Relaxed structures: Bi3Nb on amorphous Al2O3

The learned potential PET-MAD made the oxide and the electrode by melting and quenching. DFT then relaxed the atoms toward forces of 0.1 eV/Å.

A periodic stack of oxide and electrode (Al58Bi29Nb10O87), relaxed in r2SCAN:
184
Lattice="10.5 0 0 0 10.5 0 0 0 27.8156" pbc="T T T"
O 8.776 2.228 0.145
Al 1.397 2.935 0.305
O 8.786 8.143 0.32
O 0.693 6.504 0.358
O 6.331 6.52 0.398
Al 8.315 9.925 0.418
O 3.16 2.312 0.562
Al 4.575 1.228 0.673
O 8.906 5.664 0.655
Al 5.047 5.58 1.136
O 0.768 1.195 1.182
O 0.039 3.762 1.188
Al 7.462 7.488 1.292
O 2.178 9.024 1.353
O 3.445 6.205 1.484
O 6.872 9.121 1.482
Al 10.382 5.47 1.76
O 8.518 0.393 1.945
Al 9.145 2.103 1.914
O 5.707 1.166 2.021
O 7.817 3.204 2.488
O 5.743 4.753 2.48
Al 6.839 10.326 2.766
Al 0.826 0.811 2.896
O 1.079 6.064 2.948
O 7.345 6.788 2.908
Al 2.079 9.171 3.019
Al 7.632 4.934 3.099
Al 2.784 6.284 3.115
Al 6.391 2.359 3.178
O 9.369 5.284 3.349
O 10.284 2.112 3.403
O 0.352 9.64 3.437
O 2.49 0.381 3.479
O 2.785 7.864 3.925
O 3.297 4.879 4.006
O 7.159 1.035 4.107
O 5.97 9.196 4.053
O 5.058 2.865 4.18
Al 5.117 4.672 4.185
Al 6.537 7.506 4.297
Al 0.092 5.922 4.464
O 6.968 4.487 4.692
O 5.214 6.413 4.743
Al 0.071 2.787 5.065
Al 0.048 9.221 5.151
Al 2.506 0.619 5.286
O 0.784 4.478 5.286
O 0.398 7.465 5.292
O 1.461 1.919 5.554
Al 2.58 4.593 5.646
O 7.566 7.587 5.694
Al 5.269 9.773 5.66
O 4.221 0.73 5.752
Al 7.799 1.067 5.769
O 8.978 2.511 5.782
Al 2.401 7.943 5.753
O 1.701 9.601 5.794
O 9.157 10.05 5.841
Al 4.909 2.4 5.894
Al 7.716 3.774 6.161
O 4.189 8.471 6.191
O 2.869 6.275 6.269
O 3.858 3.685 6.363
Al 4.623 6.741 6.437
O 6.59 2.39 6.456
O 6.75 10.213 6.529
Al 8.017 8.979 6.732
O 8.343 5.054 7.07
Al 7.517 6.538 7.343
O 5.805 6.311 7.541
O 8.217 7.975 8.096
Bi 1.721 7.6 9.259
Bi 3.286 10.037 9.888
Bi 0.174 10.162 9.878
Bi 7.871 1.543 10.254
Bi 4.494 4.091 10.251
Bi 6.691 9.079 10.499
Bi 6.997 5.753 10.643
Bi 9.749 3.879 11.292
Bi 2.434 5.705 11.861
Bi 9.592 7.236 11.985
Bi 5.56 2.013 12.171
Nb 9.054 10.048 12.524
Bi 4.347 9.348 12.724
Bi 0.897 1.537 12.756
Nb 5.34 5.13 13.114
Nb 6.737 7.588 13.093
Nb 8.414 2.026 13.236
Nb 8.089 5.133 13.458
Bi 1.145 8.915 13.721
Nb 3.454 6.991 14.298
Nb 0.372 5.995 14.407
Bi 7.061 10.285 14.742
Bi 3.043 3.987 14.833
Nb 8.987 7.909 14.91
Bi 10.124 3.322 15.226
Bi 6.493 3.384 15.337
Nb 9.886 0.34 15.369
Bi 6.274 6.583 15.812
Bi 3.818 9.422 16.031
Nb 0.92 8.699 16.505
Bi 2.473 6.211 17.017
Bi 1.838 1.249 17.183
Bi 9.713 6.059 17.189
Bi 8.613 1.834 17.915
Bi 8.936 9.185 17.898
Bi 5.367 1.326 18.438
Bi 5.279 8.861 18.686
Bi 1.879 9.351 19.202
Bi 0.413 1.646 19.837
O 2.216 5.819 20.445
O 9.802 7.245 20.533
O 5.731 1.485 20.704
O 5.044 4.244 20.764
O 6.762 6.827 20.98
Al 0.794 6.565 21.105
O 8.098 4.444 21.182
Al 6.542 5.118 21.201
Al 3.582 5.195 21.271
Al 8.369 7.643 21.37
O 7.449 9.168 21.528
Al 6.576 0.195 21.624
Al 5.713 8.031 21.912
Al 5.701 2.765 21.977
O 4.172 6.797 22.082
O 0.263 5.123 22.157
O 5.129 9.742 22.32
Al 9.095 4.814 22.516
O 1.315 7.63 22.488
O 7.16 1.585 22.631
O 2.966 4.179 22.684
O 6.108 4.447 22.935
O 8.931 6.87 23.096
O 4.618 1.976 23.245
Al 2.847 7.119 23.342
Al 1.403 4.694 23.397
Al 4.252 0.096 23.539
O 6.343 7.418 23.459
Al 2.925 2.604 23.795
O 9.118 3.6 23.761
O 2.586 0.699 23.855
Al 8.138 2.174 23.937
Al 5.705 5.84 23.935
Al 0.102 7.367 24.004
O 1.265 3.141 24.164
O 1.495 6.179 24.366
O 3.207 8.661 24.359
O 0.285 9.191 24.481
O 4.11 6.21 24.585
Al 7.81 7.458 24.584
O 9.453 1.288 24.777
Al 1.885 9.848 24.759
O 7.932 9.189 24.861
O 5.063 0.266 25.107
Al 5.247 2.023 25.172
O 6.96 2.343 25.239
Al 9.351 10.048 25.247
Al 10.405 2.869 25.258
O 3.78 3.002 25.344
O 6.911 5.937 25.289
O 9.51 7.108 25.546
Al 4.145 7.615 25.58
O 9.942 4.225 26.235
O 5.596 8.231 26.165
Al 5.781 9.883 26.479
O 1.932 10.041 26.543
O 0.897 2.073 26.618
Al 6.475 5.378 26.851
O 3.041 7.512 26.95
O 9.7 10.187 27.009
O 5.328 2.181 27.149
Al 7.199 2.163 27.058
Al 3.79 3.452 27.058
O 7.115 0.296 27.172
O 7.308 3.966 27.305
O 4.808 4.869 27.333
Al 9.704 6.88 27.276
Al 0.665 0.514 27.365
O 2.284 4.399 27.437
Al 9.064 3.999 27.672
Al 2.964 9.146 27.694
O 4.426 10.131 27.749
Al 2.347 6.115 27.813

A periodic stack of oxide and electrode (Al58Bi29Nb10O87), relaxed in r2SCAN:
184
Lattice="10.5 0 0 0 10.5 0 0 0 28.3475" pbc="T T T"
O 9.93 1.421 0.038
O 2.341 2.141 0.32
O 7.154 2.911 0.303
O 6.842 7.979 0.586
Al 2.162 8.348 0.794
O 2.175 10.17 0.764
Al 8.271 1.634 0.856
O 4.104 8.407 1.003
Al 0.302 10.328 1.02
O 5.124 4.078 1.106
Al 6.952 4.585 1.185
O 0.302 3.554 1.279
Al 1.407 5.044 1.324
O 2.231 6.747 1.577
Al 2.405 1.167 1.75
O 0.485 8.647 1.717
O 10.351 5.764 2.024
O 6.632 5.987 2.349
Al 7.183 7.644 2.33
O 8.649 1.034 2.413
O 0.826 0.869 2.497
Al 4.145 3.721 2.528
O 7.969 4.012 2.506
Al 9.706 4.18 2.515
O 2.637 4.615 2.698
Al 4.474 8.608 2.702
O 3.687 1.956 2.789
Al 10.446 7.349 2.757
O 6.172 8.894 3.109
Al 2.638 6.316 3.225
O 8.741 7.732 3.162
Al 9.944 1.355 3.52
O 3.605 9.856 3.607
O 4.1 7.16 3.661
O 10.027 3.117 3.904
O 5.158 4.16 3.917
Al 7.019 4.94 3.92
O 1.184 6.906 4.004
Al 4.194 0.958 4.148
O 8.922 5.5 4.604
O 5.904 0.86 4.652
Al 6.399 9.632 4.779
O 6.709 6.547 4.889
Al 8.42 7.226 4.95
O 9.795 0.541 5.066
O 7.399 3.593 5.151
Al 5.054 7.015 5.242
Al 9.169 3.9 5.279
O 7.845 8.985 5.435
O 2.68 3.397 5.491
Al 4.266 4.192 5.489
Al 3.32 9.383 5.472
O 5.021 8.78 5.596
O 3.354 0.65 5.719
Al 6.548 2.193 5.829
Al 1.03 7.037 5.809
O 9.927 7.822 5.785
O 4.218 5.784 6.043
O 2.172 8.326 6.046
Al 9.463 9.52 6.046
O 4.95 2.774 6.402
O 0.985 5.451 6.479
O 10.085 3.068 6.558
Al 3.259 2.124 6.686
Al 1.286 3.777 6.707
Al 9.432 1.385 6.763
O 7.717 1.487 6.802
O 9.871 10.375 7.485
O 2.05 2.597 7.785
Bi 4.118 7.545 8.769
Bi 7.12 6.773 9.235
Bi 0.457 7.62 9.359
Bi 2.402 5.037 9.905
Bi 1.057 10.381 10.233
Bi 4.187 10.011 10.549
Bi 4.279 3.045 11.296
Nb 5.032 6.1 11.337
Bi 7.178 3.949 11.409
Nb 2.662 7.597 11.481
Bi 6.976 8.624 11.505
Bi 0.382 3.291 12.094
Bi 10.335 6.457 12.177
Nb 2.647 5.154 12.904
Bi 1.764 9.935 13.117
Bi 6.518 1.794 13.815
Nb 5.334 4.556 13.818
Bi 4.548 7.443 13.914
Bi 9.069 8.854 14.142
Bi 8.112 5.624 14.446
Bi 2.917 2.597 14.522
Nb 1.414 7.318 14.627
Bi 9.484 2.136 14.763
Nb 0.544 4.796 14.963
Nb 3.382 5.357 15.786
Nb 5.965 6.217 16.363
Bi 5.705 3.272 16.513
Bi 0.669 9.507 16.474
Nb 9.173 7.063 16.769
Bi 3.573 8.329 16.997
Bi 6.881 9.086 17.009
Nb 1.219 6.256 17.358
Bi 1.587 3.294 17.456
Bi 8.933 4.246 17.468
Bi 3.96 4.982 18.762
Bi 9.392 9.212 18.897
Bi 6.681 6.836 19.129
Bi 9.983 6.428 19.842
Bi 2.618 7.477 19.799
O 4.643 2.269 21.235
O 7.609 1.503 21.433
O 7.694 9.088 21.396
O 2.162 10.33 21.36
Al 3.344 1.044 21.502
O 10.094 3.893 21.674
O 10.01 1.152 21.786
O 4.843 4.893 21.779
O 2.318 2.502 21.899
Al 8.99 2.589 21.949
Al 5.962 1.432 22.048
Al 8.614 10.436 21.959
O 4.783 0.031 22.117
Al 3.789 3.597 22.145
Al 0.762 0.044 22.3
Al 7.442 7.68 22.334
Al 1.11 3.676 22.464
O 5.6 7.664 22.495
O 10.097 9.287 22.661
O 2.348 4.912 22.757
O 7.387 5.829 22.755
Al 5.594 5.935 22.83
Al 4.74 9.075 23.066
O 8.443 3.092 23.622
O 8.262 0.156 23.712
O 6.154 1.972 23.695
Al 8.283 4.848 23.943
O 3.996 3.407 24.009
O 8.029 7.977 23.993
O 1.165 0.465 24.055
O 3.287 9.055 24.144
O 0.754 3.258 24.202
Al 3.282 4.996 24.243
Al 9.304 9.217 24.269
O 4.834 5.89 24.487
Al 7.779 1.631 24.58
O 5.663 9.439 24.555
O 9.693 5.434 24.849
Al 1.786 9.552 24.915
Al 0.498 1.753 25.064
Al 5.135 2.486 25.069
O 0.311 8.646 25.226
Al 6.994 8.593 25.281
Al 0.596 4.553 25.38
O 7.356 4.944 25.505
O 2.159 5.431 25.548
O 4.072 1.197 25.647
Al 4.232 9.913 25.56
O 9.382 1.358 25.663
O 6.646 1.628 26.021
O 8.358 9.414 26.015
Al 5.699 5.575 26.056
O 6.565 7.285 26.443
O 2.606 9.98 26.429
O 1.455 2.035 26.488
O 5.133 3.858 26.483
Al 8.841 5.134 26.578
O 10.218 4.021 26.87
Al 0.133 8.114 26.906
O 5.282 9.499 27.028
Al 9.081 0.234 27.054
O 9.385 6.886 27.119
Al 2.934 1.197 27.159
Al 2.657 6.046 27.189
O 4.393 6.501 27.241
Al 6.114 0.554 27.323
O 1.716 7.562 27.523
Al 7.783 7.138 27.743
O 10.236 9.568 27.799
Al 0.734 2.868 28.012
Al 5.449 3.053 28.038
Al 5.199 7.984 27.977
O 4.766 1.44 28.08
O 2.008 4.733 28.082
O 7.647 5.405 28.078
O 7.631 0.329 28.164

A periodic stack of oxide and electrode (Al58Bi29Nb10O87), relaxed in r2SCAN:
184
Lattice="10.5 0 0 0 10.5 0 0 0 28.2986" pbc="T T T"
O 8.119 8.749 0.129
O 10.481 0.207 0.367
O 7.975 2.122 0.359
O 5.503 7.846 0.377
Al 6.343 9.394 0.423
O 5.616 0.601 0.455
Al 6.326 6.337 0.638
Al 9.195 7.536 0.792
Al 9.455 1.473 1.016
Al 1.179 9.582 1.221
Al 2.05 2.018 1.469
Al 3.363 6.429 1.489
O 4.99 5.52 1.574
O 7.866 6.642 1.629
O 0.178 8.105 1.719
Al 6.806 1.319 1.751
O 0.294 2.328 1.916
O 2.061 0.346 2.195
O 2.966 3.242 2.155
O 6.692 9.971 2.207
O 3.108 7.974 2.317
O 6.006 2.706 2.402
O 1.993 5.655 2.39
O 8.609 1.16 2.566
Al 5.393 4.243 2.844
Al 0.873 6.905 2.97
Al 8.049 6.341 3.332
O 9.835 6 3.413
Al 9.955 1.791 3.473
Al 2.436 4.197 3.475
O 6.858 5.029 3.749
Al 6.616 9.326 3.806
Al 2.167 0.689 3.96
O 4.081 4.718 4.009
O 7.865 7.984 4.06
Al 3.371 8.223 4.051
O 1.463 7.834 4.347
O 5.249 8.301 4.271
O 0.407 0.525 4.366
O 2.501 2.335 4.524
O 9.603 3.143 4.49
O 3.171 9.948 4.665
O 1.314 4.855 4.751
Al 10.032 4.857 4.829
O 6.638 0.126 5.121
Al 7.01 4.742 5.539
O 5.238 2.888 5.586
Al 4.093 5.346 5.638
O 8.523 5.839 5.56
O 3.592 7.045 5.559
Al 8.398 7.663 5.729
Al 6.513 1.809 6.035
Al 3.549 2.576 5.953
Al 5.279 7.631 5.971
O 9.84 8.608 5.995
Al 0.011 10.302 6.003
Al 1.05 7.887 6.074
O 7.668 3.196 6.197
O 5.725 5.812 6.162
Al 9.389 2.731 6.291
Al 3.228 10.094 6.485
O 3.083 4.238 6.607
Al 1.426 4.887 6.585
O 6.975 8.224 6.591
O 9.603 1.084 6.661
O 10.381 4.085 6.695
O 1.537 9.524 6.658
Al 6.307 9.864 6.775
O 4.68 9.14 6.874
O 3.35 1.213 6.952
O 1.122 6.501 7.03
O 6.58 0.872 7.528
Bi 5.376 3.232 9.306
Bi 7.172 0.875 10.02
Bi 10.181 1.718 9.951
Bi 10.402 9.174 10.165
Bi 2.964 5.55 10.284
Bi 6.066 7.359 10.402
Bi 7.752 4.809 10.46
Bi 3.109 8.767 10.457
Bi 3.205 2.31 11.152
Bi 0.013 5.959 11.557
Nb 5.237 4.713 12.058
Bi 8.018 9.044 12.177
Bi 0.213 3.114 12.648
Bi 4.702 10.084 12.841
Nb 3.822 7.066 12.903
Bi 6.62 2.341 13.179
Bi 1.061 8.648 13.208
Nb 2.871 4.474 13.296
Nb 8.424 4.619 13.677
Bi 6.376 6.65 14.092
Nb 0.25 6.008 14.515
Nb 8.869 7.862 14.798
Bi 9.785 0.371 14.879
Nb 5.276 4.151 15.096
Bi 2.785 2.367 15.34
Nb 10.169 3.246 15.488
Bi 3.272 9.7 15.495
Bi 3.081 6.254 15.676
Bi 6.741 10.05 15.761
Nb 7.62 2.541 15.9
Nb 7.874 5.215 16.267
Bi 0.325 8.594 16.888
Bi 0.075 5.417 17.489
Bi 5.05 2.471 17.709
Bi 7.831 7.939 17.749
Bi 9.461 1.091 17.924
Bi 5.304 5.535 17.907
Bi 1.462 2.756 18.137
Bi 7.782 3.619 18.711
O 9.225 1.206 21.041
O 9.93 9.328 21.321
O 2.811 7.102 21.441
Al 0.365 0.378 21.537
Al 7.968 2.459 21.474
O 1.152 2.099 21.627
O 2.176 10.235 21.618
O 6.613 3.641 21.732
O 3.529 4.141 21.661
O 6.561 6.434 21.68
O 4.444 1.579 21.773
O 4.983 9.18 21.877
Al 3.146 8.692 22
Al 2.716 1.41 22.087
Al 4.947 3.321 22.149
O 9.038 3.711 22.143
O 7.113 0.959 22.231
Al 2.717 5.557 22.236
Al 8.613 10.458 22.226
Al 9.403 8.014 22.326
Al 7.599 5.158 22.384
O 9.103 6.298 22.383
Al 6.259 7.946 22.383
Al 5.495 0.311 22.462
Al 0.229 3.381 22.501
O 7.826 8.866 22.64
O 1.01 4.994 22.688
O 10.177 0.398 23.271
Al 10.341 5.985 23.614
O 0.149 7.75 23.63
O 2.537 1.451 23.846
O 2.924 8.404 23.757
O 4.902 3.164 23.941
O 3.359 5.726 23.926
O 7.302 5.191 24.128
O 5.699 7.716 24.072
O 5.108 0.291 24.163
O 0.196 2.866 24.219
Al 0.827 1.127 24.483
Al 1.379 8.493 24.627
Al 4.043 7.25 24.661
Al 4.053 1.768 24.78
Al 4.226 4.495 24.924
Al 6.547 6.431 25.005
O 10.05 5.436 25.274
O 1.337 10.083 25.312
O 3.275 3.239 25.74
Al 10.268 3.649 25.738
O 5.007 5.88 25.708
Al 5.082 9.889 25.716
O 7.835 7.143 26.021
O 1.639 7.321 25.992
O 4.058 8.459 26.073
O 4.202 0.811 26.317
O 9.554 9.588 26.274
O 0.689 1.734 26.359
O 8.744 3.781 26.595
Al 8.681 5.656 26.649
Al 8.085 8.836 26.635
O 6.52 9.621 26.662
Al 2.058 2.805 26.87
Al 0.484 10.341 26.902
O 1.067 4.265 26.96
Al 1.067 6.046 27.149
Al 2.801 8.067 27.201
O 5.681 2.992 27.288
Al 7.299 3.429 27.61
Al 4.667 1.692 27.767
O 7.232 5.249 27.83
O 9.917 6.443 27.818
O 1.845 9.349 27.904
O 2.848 1.994 28.195
O 2.562 6.573 28.16

A periodic stack of oxide and electrode (Al58Bi29Nb10O87), relaxed in r2SCAN:
184
Lattice="10.5 0 0 0 10.5 0 0 0 27.9773" pbc="T T T"
O 8.238 0.233 0.226
Al 4.881 5.058 0.479
O 8.098 2.766 0.563
Al 7.625 6.956 0.627
O 5.34 3.298 0.721
O 5.863 6.446 0.764
O 3.161 5.228 0.967
O 4.578 0.642 1.092
O 3.728 8.426 1.07
Al 2.083 7.536 1.213
O 0.629 6.318 1.287
Al 2.923 10.102 1.259
Al 0.76 2.034 1.37
O 6.968 8.467 1.611
Al 6.88 3.102 1.732
Al 8.501 0.688 1.868
O 1.589 3.45 1.88
Al 5.27 7.955 1.916
O 2.155 1.067 1.977
O 1.443 9.088 1.955
O 8.384 6.621 2.292
O 9.886 1.704 2.426
O 6.96 1.403 2.538
Al 2.13 5.051 2.504
O 9.193 9.707 2.58
Al 5.35 0.667 2.688
Al 10.055 6.213 2.709
O 6.697 4.386 2.844
O 2.546 6.791 2.849
Al 8.176 8.328 2.921
Al 2.733 2.439 3.101
O 5.175 9.477 3.094
Al 0.384 9.173 3.417
O 3.307 4.121 3.544
O 5.163 6.934 3.467
O 4.297 1.678 3.68
O 0.56 5.117 3.657
O 9.912 7.665 3.818
Al 6.413 5.706 3.924
Al 10.346 1.605 4.107
O 1.494 2.139 4.354
Al 3.31 7.281 4.365
O 7.457 8.351 4.585
O 0.019 10.428 4.635
Al 5.801 9.07 4.713
O 1.83 8.484 4.831
O 9.008 2.199 5.074
O 7.855 5.805 5.117
Al 3.886 4.496 5.181
O 6.017 0.274 5.253
O 5.535 5.044 5.385
Al 1.01 5.161 5.377
O 2.73 5.851 5.424
Al 8.934 7.269 5.401
Al 4.69 1.638 5.479
O 4.302 8.443 5.466
Al 7.444 1.349 5.681
O 6.282 2.65 5.795
O 3.554 3.015 6.047
O 3.202 0.63 6.053
Al 1.953 2.104 6.102
Al 7.082 4.293 6.058
O 0.012 6.396 6.082
Al 2.932 9.409 6.099
O 0.845 3.691 6.318
Al 9.911 10.4 6.343
Al 0.847 7.915 6.376
O 9.718 8.639 6.418
Al 9.786 2.851 6.72
O 8.345 0.443 6.82
O 0.426 1.323 6.834
O 8.404 3.831 7.068
O 1.953 8.759 7.37
Bi 5.071 1.942 9.054
Bi 7.492 0.167 9.271
Bi 5.733 4.857 9.633
Bi 9.666 2.204 9.925
Bi 1.685 7.026 10.533
Bi 3.957 8.984 10.653
Bi 3.11 4.417 11.222
Bi 2.249 0.924 11.352
Bi 7.731 3.752 11.674
Bi 6.013 1.067 11.852
Bi 9.848 10.152 11.996
Bi 10.02 6.731 12.748
Nb 1.987 8.728 13.132
Bi 0.494 3.334 13.352
Bi 4.744 7.717 13.453
Nb 2.278 5.928 13.869
Nb 0.984 0.532 14.354
Bi 4.646 4.227 14.454
Bi 3.927 0.511 14.578
Bi 8.506 0.256 14.933
Bi 7.941 4.083 15.035
Nb 0.169 8.394 15.064
Bi 8.021 7.282 15.528
Nb 2.269 2.961 15.695
Nb 0.262 5.324 15.66
Nb 2.799 8.331 15.786
Nb 5.234 6.925 16.147
Nb 10.09 2.585 16.159
Nb 2.955 5.491 16.524
Bi 5.478 9.885 17.28
Bi 1.254 0.246 17.382
Bi 0.585 7.228 17.888
Bi 4.109 2.386 17.991
Bi 8.561 0.317 18.097
Bi 7.689 3.231 18.104
Bi 1.006 3.741 18.376
Bi 7.368 7.347 18.545
Bi 3.573 7.967 18.726
Bi 5.044 5.31 18.821
O 9.481 6.071 20.419
O 0.104 0.661 20.93
Al 10.233 7.337 21.34
O 2.993 0.309 21.433
O 1.265 8.327 21.394
O 7.868 1.825 21.538
Al 9.057 4.81 21.507
Al 1.337 10.137 21.488
Al 9.558 1.703 21.779
O 10.196 3.44 21.755
O 7.353 4.518 21.789
O 4.99 2.973 21.891
Al 3.593 1.836 21.996
Al 6.735 2.91 22.199
O 9.105 8.323 22.171
O 2.615 3.327 22.313
O 0.862 6.015 22.28
O 6.319 7.377 22.262
Al 1.121 4.201 22.503
O 3.458 5.942 22.72
Al 2.169 7.273 22.67
O 3.622 8.376 22.833
Al 4.153 4.3 22.883
Al 7.247 5.957 23.048
Al 7.582 8.522 22.956
O 9.017 5.616 23.173
Al 4.818 7.077 23.234
O 1.456 10.284 23.3
Al 3.234 9.987 23.422
O 5.688 5.229 23.534
O 7.058 10.03 23.532
O 4.068 1.05 23.598
O 9.519 1.193 23.565
O 6.659 2.29 23.969
Al 7.825 0.919 24.129
Al 10.486 6.104 24.12
O 0.769 4.442 24.21
O 1.257 7.447 24.325
Al 0.409 0.564 24.432
O 7.541 7.374 24.354
O 4.275 3.648 24.599
Al 5.02 2.063 24.671
O 4.932 6.979 25.085
O 3.189 9.393 25.178
O 1.094 1.971 25.334
Al 5.146 5.154 25.327
Al 0.363 3.572 25.657
Al 1.637 8.529 25.738
O 9.834 6.029 25.765
Al 6.545 7.471 25.797
O 8.112 0.685 25.887
O 0.657 10.047 25.872
O 9.147 3.357 26.133
O 6.787 5.45 26.094
O 4.886 1.278 26.286
Al 8.464 5.024 26.41
O 5.842 9.255 26.421
Al 4.272 10.029 26.395
Al 1.518 0.998 26.799
O 4.208 4.842 26.818
O 1.051 4.583 26.992
Al 7.501 9.774 26.95
O 7.783 7.991 27.079
Al 8.793 1.815 27.234
O 1.443 7.533 27.261
Al 0.156 6.167 27.441
O 2.773 2.481 27.492
Al 2.656 4.247 27.525
O 2.778 10.374 27.451
O 0.129 1.589 27.775
Al 4.424 1.963 27.893
O 8.876 5.751 27.969

A periodic stack of oxide and electrode (Al58Bi29Nb10O87), relaxed in r2SCAN:
184
Lattice="10.5 0 0 0 10.5 0 0 0 26.5086" pbc="T T T"
O 7.626 8.41 0.016
Al 9.936 3.331 0.383
O 1.967 5.953 0.504
O 6.97 5.689 0.639
Al 0.316 6.355 0.658
O 1.226 3.227 1.007
O 4.349 1.677 1.147
O 9.126 1.889 1.173
O 4.16 4.596 1.175
O 6.564 3.215 1.34
O 9.884 4.949 1.282
O 2.514 9.568 1.311
O 6.737 0.188 1.372
Al 4.956 10.364 1.426
Al 9.997 0.354 1.559
Al 7.44 1.744 1.696
Al 7.33 8.991 1.715
Al 2.868 5.556 1.926
O 0.313 7.691 1.877
O 5.549 8.601 1.905
Al 4.897 3.157 1.971
O 0.914 1.043 2.27
Al 7.005 5.893 2.401
Al 1.864 8.348 2.402
O 9.001 9.603 2.362
O 7.837 7.448 2.608
Al 1.4 2.89 2.737
O 3.137 7.182 2.661
Al 2.482 0.357 2.818
Al 9.599 4.726 3.023
O 4.246 10.491 3.111
O 7.881 4.598 3.235
Al 4.778 7.654 3.202
Al 9.473 7.89 3.152
O 2.156 4.653 3.284
O 5.522 6.054 3.338
O 7.452 1.84 3.416
O 2.709 2.017 3.54
O 10.364 3.261 3.584
O 5.34 3.428 3.663
O 9.921 6.204 3.78
O 1.629 9.499 3.751
Al 7.122 3.405 4.334
O 4.859 8.511 4.735
O 9.709 0.575 4.824
Al 7.955 0.935 4.836
Al 4.891 4.801 4.761
Al 4.92 10.285 4.764
O 9.908 8.32 4.863
Al 10.128 2.325 5.105
Al 2.354 5.16 5.099
Al 0.394 9.745 5.091
O 6.529 0.136 5.28
Al 2.828 2.206 5.302
O 3.816 6.188 5.288
O 8.402 2.632 5.487
O 3.484 3.81 5.539
Al 10.074 6.6 5.516
O 6.433 4.534 5.62
O 3.645 0.657 5.756
O 1.178 2.377 5.814
O 1.057 5.85 5.921
Al 4.535 7.553 6.235
O 8.75 6.12 6.478
O 1.158 9.909 6.589
Al 7.122 5.775 6.665
O 5.917 6.896 7.02
Al 2.788 10.104 7.009
O 3.736 8.71 7.219
Bi 5.931 1.86 8.107
Bi 9.144 1.313 8.488
Bi 0.649 3.531 8.629
Bi 6.612 9.452 9.154
Bi 2.872 1.469 9.299
Bi 7.196 4.464 9.661
Bi 4.341 7.851 10.545
Nb 6.883 1.682 10.77
Bi 3.687 4.694 10.852
Bi 0.163 5.563 10.867
Bi 1.895 9.472 11.014
Bi 9.154 10.193 11.075
Nb 9.331 2.85 11.21
Bi 7.825 6.9 11.744
Nb 6.454 9.477 12.287
Bi 4.65 1.288 12.422
Nb 6.253 3.912 12.388
Bi 0.918 1.919 12.976
Nb 7.862 1.645 13.304
Nb 3.938 9.086 13.334
Bi 1.741 6.535 13.526
Bi 8.911 4.595 13.577
Nb 3.366 3.893 13.708
Bi 5.258 6.426 13.88
Bi 8.812 9.083 14.066
Nb 1.434 9.47 14.108
Nb 3.108 1.001 14.815
Nb 6.181 10.383 14.934
Bi 5.648 2.845 15.181
Bi 1.339 2.992 16
Bi 8.513 1.636 16.295
Bi 3.929 8.759 16.272
Bi 3.357 5.316 16.488
Bi 0.701 7.067 16.544
Bi 6.54 6.151 16.785
Bi 1.063 10.284 16.918
Bi 7.853 8.915 16.97
Bi 9.127 4.729 17.105
Bi 4.447 1.01 17.458
O 2.393 3.684 19.261
O 3.681 8.496 19.719
O 7.003 4.909 19.9
Al 8.602 4.232 19.969
O 6.716 10.014 20.024
O 9.3 8.105 20.14
O 8.211 2.429 20.166
Al 2.416 5.151 20.173
Al 1.591 2.557 20.285
O 1.494 6.716 20.311
O 10.486 3.394 20.358
Al 5.131 9.116 20.391
O 0.632 1.007 20.537
O 6.185 7.602 20.465
Al 7.722 8.573 20.559
Al 7.11 1.139 20.742
O 4.052 5.52 20.712
Al 5.802 5.854 20.653
Al 10.316 7.015 20.99
Al 2.727 7.896 21.028
Al 9.649 1.855 21.106
O 9.478 5.445 21.116
O 5.754 1.8 21.489
O 2.717 1.766 21.561
O 8.572 0.502 21.699
Al 1.635 0.365 21.848
O 1.674 9.109 21.786
O 1.845 4.599 21.867
O 4.554 9.83 21.856
Al 0.071 4.341 22.065
Al 4.296 2.05 22.338
O 7.699 8.537 22.349
O 6.16 5.811 22.468
O 3.271 7.104 22.546
O 10.07 2.712 22.626
Al 3.358 5.251 22.623
O 4.463 3.775 22.793
O 0.051 7.298 22.824
Al 6.636 7.384 23.13
Al 8.392 10.021 23.157
O 0.86 0.179 23.448
Al 6.066 4.272 23.379
Al 0.917 8.81 23.429
Al 5.149 10.022 23.448
O 7.454 3.175 23.452
O 9.907 4.885 23.728
O 6.808 0.023 23.797
O 4.367 1.096 23.896
O 5.29 8.272 23.89
Al 9.268 3.226 24.149
Al 9.494 6.528 24.107
O 9.553 9.118 24.18
Al 7.207 1.634 24.336
O 8.924 1.223 24.435
O 3.228 5.587 24.389
Al 3.715 7.353 24.355
O 7.68 6.787 24.459
O 2.335 8.612 24.752
Al 0.123 0.796 24.977
O 5.778 4.633 25.097
O 0.268 2.673 25.309
O 3.485 3.141 25.584
Al 4.547 1.617 25.714
O 6.248 2.136 25.656
O 1.875 0.838 25.768
O 8.569 3.726 25.793
Al 4.104 4.981 25.812
O 10.047 7.099 25.753
O 4.754 6.845 25.883
Al 9.245 8.717 25.87
Al 1.922 2.58 26.047
Al 6.562 6.974 25.984
Al 2.715 9.82 26.065
O 4.43 10.266 26.131
Al 6.904 3.982 26.3
O 10.137 10.154 26.424
